Relaxed crystal structures

NaCaC8 (Cmmm), relaxed in r2SCAN+rVV10:
{"group": "Cmmm", "cell": {"a": 5.016, "b": 9.173, "c": 4.341}, "sites": [["Ca", "2a", 0, 0, 0], ["Na", "2c", 0.5, 0, 0.5], ["C", "8n", 0, 0.2429, 0.3336], ["C", "8m", 0.25, 0.25, 0.1675]]}

NaCaC9 (P-3m1), relaxed in r2SCAN+rVV10:
{"group": "P-3m1", "cell": {"a": 4.31, "c": 16.597}, "sites": [["Ca", "2d", "1/3", "2/3", 0.134], ["Na", "2d", "1/3", "2/3", 0.5836], ["C", "6g", 0.3333, 0, 0], ["C", "12j", 0.3333, -0.0001, 0.2695]]}

NaSnC4 (P-3m1), relaxed in r2SCAN+rVV10:
{"group": "P-3m1", "cell": {"a": 4.912, "c": 9.165}, "sites": [["Na", "2c", 0, 0, 0.2776], ["Sn", "2d", "1/3", "2/3", 0.4394], ["C", "2d", "1/3", "2/3", -0.0009], ["C", "6i", 0.167, 0.334, -0.0003]]}

Na3Sn2C16 (C2/m), relaxed in r2SCAN+rVV10:
{"group": "C2/m", "cell": {"a": 8.547, "b": 4.934, "c": 13.575, "beta": 90.11}, "sites": [["Na", "2b", 0, 0.5, 0], ["Na", "4i", -0.0004, 0, 0.351], ["Sn", "4i", 0.3332, 0, 0.4591], ["C", "4i", 0.3324, 0, 0.1652], ["C", "4i", 0.6664, 0, 0.1659], ["C", "4i", 0.1663, 0, 0.1646], ["C", "4i", 0.8326, 0, 0.1648], ["C", "8j", 0.083, 0.2498, 0.1655], ["C", "8j", 0.9158, 0.2499, 0.1653]]}

CaNi4Sn (Cmmm), relaxed in r2SCAN+rVV10:
{"group": "Cmmm", "cell": {"a": 4.982, "b": 8.947, "c": 4.024}, "sites": [["Ca", "2a", 0, 0, 0], ["Sn", "2c", 0.5, 0, 0.5], ["Ni", "4i", 0, 0.3131, 0], ["Ni", "4f", 0.25, 0.25, 0.5]]}

NaSnC6 (P-1), relaxed in r2SCAN+rVV10:
{"group": "P-1", "cell": {"a": 4.265, "b": 4.265, "c": 14.105, "alpha": 87.2, "beta": 95.95, "gamma": 120}, "sites": [["Sn", "2i", 0.3525, 0.6674, 0.0549], ["Na", "2i", 0.7352, 0.336, 0.196], ["C", "2i", 0.4665, 0.0052, 0.3808], ["C", "2i", 0.7998, 0.0052, 0.3808], ["C", "2i", 0.133, 0.3384, 0.3808], ["C", "2i", 0.133, 0.6717, 0.3808], ["C", "2i", 0.4665, 0.3384, 0.3808], ["C", "2i", 0.7998, 0.6717, 0.3808]]}

NaSnC3 (P-3m1), relaxed in r2SCAN+rVV10:
{"group": "P-3m1", "cell": {"a": 4.277, "c": 10.614}, "sites": [["Sn", "2d", "1/3", "2/3", 0.071], ["Na", "2c", 0, 0, 0.2548], ["C", "6h", 0.3333, 0, 0.5]]}

NaSnC8 (P-3m1), relaxed in r2SCAN+rVV10:
{"group": "P-3m1", "cell": {"a": 4.909, "c": 13.285}, "sites": [["Sn", "2d", "1/3", "2/3", 0.0458], ["Na", "2d", "1/3", "2/3", 0.8116], ["C", "2c", 0, 0, 0.3753], ["C", "2d", "1/3", "2/3", 0.3758], ["C", "6i", 0.8335, 0.1665, 0.3757], ["C", "6i", 0.4998, 0.5002, 0.3759]]}

NaSnC6 (P-3m1), relaxed in r2SCAN+rVV10:
{"group": "P-3m1", "cell": {"a": 4.264, "c": 14.097}, "sites": [["Sn", "2d", "1/3", "2/3", 0.0549], ["Na", "2d", "1/3", "2/3", 0.8041], ["C", "12j", 0.3334, 0.0001, 0.3786]]}
